Relaxed structures from a DFT study of the aqueous cleavage of the Si-N bond of Si(CH3)3-NHSiH3 (a cluster model of SiCN) by water (helped by H3PO4); 3 further explicit waters

They can include metastable forms and fragments. Learned potentials proposed many of the starting structures.

The reactants' complex (3 C, 24 H, 1 N, 8 O, 1 P and 2 Si atoms, singlet), relaxed in B3LYP-D4 in a continuum of water:
39
pbc="F F F"
C -1.837 1.265 -3.03
Si -1.079 -0.061 -1.976
C 0.29 -0.987 -2.818
C -2.336 -1.173 -1.185
N -0.27 0.814 -0.561
Si 0.804 2.245 -0.843
O -2.851 -1.129 2.415
O 0.506 0.484 2.826
P 0.759 -1.048 2.415
O 2.103 -1.376 3.189
O 0.972 -1.123 0.914
O -0.326 -1.93 2.964
O 4.294 -0.313 2.191
O 3.258 -0.436 -0.316
O -1.844 1.282 1.76
H -2.545 1.878 -2.448
H -1.075 1.93 -3.468
H -2.392 0.8 -3.861
H 0.769 -1.696 -2.124
H -0.119 -1.56 -3.666
H 1.062 -0.306 -3.208
H -2.855 -1.759 -1.961
H -3.09 -0.59 -0.633
H -1.856 -1.876 -0.486
H 0.264 0.074 -0.017
H 1.635 2.409 0.365
H -0.089 3.401 -1.053
H 1.616 1.964 -2.041
H -1.946 -1.491 2.611
H -3.138 -1.593 1.614
H -0.349 0.858 2.475
H 2.937 -0.94 2.823
H -1.001 1.099 0.13
H 4.406 0.617 2.439
H 4.051 -0.301 1.228
H 3.567 -1.177 -0.858
H 2.408 -0.746 0.094
H -2.356 0.459 1.988
H -2.348 2.032 2.108

The products' complex (3 C, 24 H, 1 N, 8 O, 1 P and 2 Si atoms, singlet), relaxed in B3LYP-D4 in a continuum of water:
39
pbc="F F F"
C 1.893 -3.017 -1.042
Si 2.014 -1.182 -1.327
C 2.784 -0.772 -2.974
C 2.915 -0.328 0.065
N -1.427 1.625 3.327
Si 0.346 1.226 3.106
O 0.412 -0.648 -1.333
O -1.023 -0.698 0.91
P -2.534 -0.225 0.678
O -3.238 -1.404 -0.133
O -3.16 -0.146 2.04
O -2.542 1.044 -0.151
O -0.478 1.821 -1.691
O -1.794 -1.979 -2.28
O -2.139 3.361 1.24
H 2.897 -3.47 -0.994
H 1.334 -3.508 -1.856
H 1.376 -3.232 -0.092
H 2.781 0.317 -3.151
H 2.236 -1.256 -3.799
H 3.831 -1.117 -3.009
H 3.973 -0.637 0.093
H 2.461 -0.577 1.038
H 2.884 0.768 -0.057
H -1.672 1.845 4.301
H 0.527 -0.186 3.477
H 1.052 2.132 4.035
H 0.664 1.527 1.703
H -1.699 2.448 2.731
H 0.217 0.31 -1.543
H -0.453 -0.694 0.089
H -2.079 0.863 3
H -2.764 -1.628 -0.993
H -1.254 1.593 -1.112
H 0.024 2.485 -1.193
H -2.09 -1.538 -3.092
H -0.952 -1.524 -2.032
H -2.35 2.561 0.692
H -2.977 3.839 1.329

An intermediate (3 C, 24 H, 1 N, 8 O, 1 P and 2 Si atoms, singlet), relaxed in B3LYP-D4 in a continuum of water:
39
pbc="F F F"
C -1.553 -2.033 -2.198
Si -1.016 -0.709 -0.988
C 0.344 0.462 -1.529
C -1.945 -0.466 0.624
N -2.502 0.619 -1.919
Si -2.779 2.243 -1.231
O 0.239 -1.898 -0.103
O 3.744 -1.224 0.79
P 2.864 -0.354 1.637
O 1.464 -0.842 1.936
O 3.519 -0.136 3.095
O 2.828 1.086 0.966
O 0.817 2.634 1.684
O -0.133 0.762 3.428
O 2.545 -2.572 -1.232
H -1.586 -1.637 -3.225
H -0.875 -2.899 -2.186
H -2.566 -2.391 -1.948
H 0.055 1.116 -2.365
H 0.65 1.101 -0.687
H 1.231 -0.112 -1.838
H -3.028 -0.589 0.472
H -1.776 0.549 1.021
H -1.628 -1.177 1.399
H -3.379 0.085 -1.935
H -3.806 2.105 -0.179
H -1.508 2.736 -0.66
H -3.244 3.168 -2.29
H 0.661 -1.501 0.726
H 1.027 -2.2 -0.646
H -2.207 0.678 -2.899
H 0.442 0.105 2.958
H 0.264 0.861 4.306
H 0.184 2.713 0.952
H 3.054 -2.072 -0.539
H 2.063 1.682 1.244
H 0.37 2.053 2.351
H 4.446 0.157 3.07
H 2.719 -2.102 -2.062
